Relaxed structures: P42/mnm FeF2(110) on P21/c TaON(11-1)

2 cells of FeF2(110) on 1 of TaON(11-1), with [001] along [101]; the film is strained by −0.9% and −3.7% in the plane and +1.5% along its normal. The learned potential PET-MAD placed the film on the substrate, for up to three pairs of terminations. DFT then relaxed up to 6 Å on each side of the interface, with the rest of the substrate held and the rest of the film rigid, and the same atoms of each slab alone.

The interface (56 F, 28 Fe, 24 N, 24 O and 24 Ta atoms), relaxed in r2SCAN+rVV10:
156
Lattice="6.5438 0 0 3.1038 6.3443 0 0 0 53.76" pbc="T T F"
O 4.089 2.143 6.625
N 1.186 1.317 6.923
N 5.754 4.385 6.967
O 5.665 0.135 7.381
Ta 5.869 2.36 7.392
Ta 4.271 5.789 7.635
O 2.901 4.214 7.674
Ta 7.475 5.063 7.938
Ta 2.66 2.187 7.97
N 3.007 0.143 8.404
N 7.354 3.153 8.642
O 4.774 2.341 8.99
O 3.967 6.031 9.566
N 7.826 5.365 9.955
N 2.562 2.02 10.14
Ta 5.969 6.264 10.445
Ta 7.719 3.397 10.686
O 5.7 4.272 10.655
Ta 4.399 2.723 10.912
O 6.407 1.862 10.998
Ta 9.214 6.247 11.185
N 3.019 4.136 11.441
N 4.255 0.787 11.668
O 1.554 0.071 12
O 7.421 3.72 12.672
N 4.733 3.007 13.006
N 9.066 6.002 13.237
Ta 2.867 3.895 13.494
O 2.597 1.918 13.725
Ta 4.587 1.079 13.767
Ta 1.284 0.357 13.969
O 6.378 5.863 14.012
Ta 6.108 3.886 14.243
N 6.453 1.779 14.5
N 4.242 4.774 14.73
O 8.098 4.061 15.065
O 4.317 1.366 15.737
N 1.629 0.652 16.071
N 5.963 3.648 16.302
Ta 6.307 1.541 16.559
Ta 4.587 5.069 16.832
O 9.141 5.908 16.789
Ta 7.828 4.348 17.034
O 3.274 3.509 17.077
Ta 3.004 1.532 17.308
N 6.453 5.769 17.565
N 7.683 2.42 17.795
O 4.994 1.707 18.129
O 4.317 5.356 18.802
N 8.173 4.644 19.128
N 2.855 1.29 19.364
Ta 6.31 5.531 19.608
O 6.022 3.562 19.823
Ta 1.477 2.711 19.88
O 6.714 1.159 20.145
Ta 4.711 2.011 20.095
Ta 3.004 5.513 20.356
N 3.327 3.409 20.643
N 4.586 0.068 20.847
O 4.991 5.703 21.19
O 7.692 3.07 21.834
N 5.076 2.301 22.174
N 2.86 5.278 22.412
Ta 3.194 3.201 22.741
Ta 4.933 0.357 22.885
O 2.932 1.212 22.904
Ta 4.714 5.982 23.124
O 6.706 5.194 23.241
Ta 6.472 3.128 23.39
N 6.746 1.065 23.716
N 4.616 4.062 23.937
O 1.825 3.336 24.216
F 4.622 0.63 24.904
F 1.993 0.027 25.149
F 6.315 2.858 25.615
Fe 6.608 0.821 25.813
Fe 4.809 4.203 26.044
Fe 8.218 3.821 26.101
F 3.117 5.225 26.296
F 3.401 2.665 26.36
Fe 3.361 0.746 26.521
F 6.685 5.128 26.544
F 5.247 0.955 27.427
F 1.532 0.975 27.454
F 8.19 3.803 28.114
F 4.921 3.983 28.079
F 6.472 5.956 29.297
Fe 5.017 0.842 29.415
Fe 1.7 0.865 29.428
F 3.367 2.069 29.41
Fe 3.285 4.001 29.381
Fe 6.546 4.019 29.378
F 3.2 5.924 29.427
F 6.608 2.1 29.569
F 4.913 4.027 30.723
F 8.185 4.027 30.723
F 1.726 0.853 31.407
F 4.997 0.853 31.407
Fe 3.361 0.854 32.722
Fe 6.633 0.854 32.722
F 3.299 2.796 32.72
F 6.571 2.796 32.72
Fe 4.913 4.026 32.722
Fe 8.185 4.026 32.722
F 3.255 5.256 32.724
F 6.527 5.256 32.724
F 1.725 0.854 34.036
F 4.997 0.854 34.036
F 4.913 4.025 34.72
F 8.185 4.025 34.72
Fe 1.725 0.854 36.035
Fe 4.997 0.854 36.035
F 3.339 2.084 36.038
F 6.611 2.084 36.038
Fe 3.277 4.026 36.035
Fe 6.549 4.026 36.035
F 3.215 5.968 36.034
F 6.487 5.968 36.034
F 4.913 4.027 37.35
F 8.185 4.027 37.35
F 1.726 0.853 38.034
F 4.997 0.853 38.034
Fe 3.361 0.854 39.349
Fe 6.633 0.854 39.349
F 3.299 2.796 39.347
F 6.571 2.796 39.347
Fe 4.913 4.026 39.349
Fe 8.185 4.026 39.349
F 3.255 5.256 39.351
F 6.527 5.256 39.351
F 1.725 0.854 40.663
F 4.997 0.854 40.663
F 4.913 4.025 41.347
F 8.185 4.025 41.347
F 3.338 2.093 42.627
F 6.61 2.093 42.627
Fe 3.279 4.024 42.58
Fe 6.551 4.024 42.58
F 3.213 5.955 42.635
F 6.485 5.955 42.635
Fe 1.723 0.854 42.688
Fe 4.995 0.854 42.688
F 4.915 4.023 43.882
F 8.187 4.023 43.882
F 1.725 0.861 44.658
F 4.997 0.861 44.658
Fe 4.919 4.028 45.82
Fe 8.191 4.028 45.82
F 3.322 2.854 46.047
F 6.594 2.854 46.047
F 3.244 5.204 46.027
F 6.516 5.204 46.027
Fe 3.373 0.857 46.115
Fe 6.645 0.857 46.115
F 1.737 0.852 47.201
F 5.009 0.852 47.201

The strained slab of P42/mnm FeF2(110) alone (56 F and 28 Fe atoms), relaxed in r2SCAN+rVV10:
84
Lattice="6.5438 0 0 3.1038 6.3443 0 0 0 35.84" pbc="T T F"
F 1.721 0.617 6.742
F 5.015 0.653 6.745
F 3.313 2.946 7.378
F 6.593 2.781 7.59
Fe 3.365 0.829 7.756
Fe 6.642 0.812 7.927
Fe 4.91 3.953 8.027
Fe 8.208 3.969 8.055
F 6.52 5.127 8.097
F 3.267 5.217 8.308
F 1.823 1.016 9.287
F 4.917 0.985 9.29
F 4.923 3.903 10
F 8.166 3.913 10.001
F 3.198 5.957 11.216
Fe 1.726 0.87 11.27
Fe 4.985 0.871 11.271
Fe 3.275 4.031 11.311
Fe 6.542 4.024 11.325
F 6.468 5.951 11.26
F 3.346 2.11 11.416
F 6.62 2.098 11.362
F 4.908 4.038 12.607
F 8.18 4.038 12.607
F 1.721 0.864 13.291
F 4.993 0.864 13.291
Fe 3.357 0.866 14.606
Fe 6.628 0.866 14.606
F 3.294 2.808 14.605
F 6.566 2.808 14.605
Fe 4.908 4.038 14.606
Fe 8.18 4.038 14.606
F 3.25 5.268 14.609
F 6.522 5.268 14.609
F 1.72 0.866 15.921
F 4.992 0.866 15.921
F 4.909 4.037 16.605
F 8.18 4.037 16.605
Fe 1.72 0.866 17.92
Fe 4.992 0.866 17.92
F 3.334 2.096 17.922
F 6.606 2.096 17.922
Fe 3.272 4.038 17.92
Fe 6.544 4.038 17.92
F 3.21 5.98 17.918
F 6.482 5.98 17.918
F 4.908 4.038 19.235
F 8.18 4.038 19.235
F 1.721 0.864 19.919
F 4.993 0.864 19.919
Fe 3.357 0.866 21.233
Fe 6.628 0.866 21.233
F 3.294 2.808 21.232
F 6.566 2.808 21.232
Fe 4.908 4.038 21.233
Fe 8.18 4.038 21.233
F 3.25 5.268 21.236
F 6.522 5.268 21.236
F 1.72 0.866 22.548
F 4.992 0.866 22.548
F 4.909 4.037 23.232
F 8.18 4.037 23.232
F 3.334 2.105 24.512
F 6.605 2.105 24.512
Fe 3.274 4.036 24.465
Fe 6.546 4.036 24.465
F 3.208 5.966 24.519
F 6.48 5.966 24.519
Fe 1.719 0.865 24.572
Fe 4.99 0.865 24.572
F 4.911 4.035 25.767
F 8.183 4.035 25.767
F 1.72 0.872 26.543
F 4.992 0.872 26.543
Fe 4.915 4.04 27.705
Fe 8.187 4.04 27.705
F 3.317 2.865 27.931
F 6.589 2.865 27.931
F 3.239 5.215 27.911
F 6.511 5.215 27.911
Fe 3.368 0.868 27.999
Fe 6.64 0.868 27.999
F 1.732 0.864 29.086
F 5.004 0.864 29.086
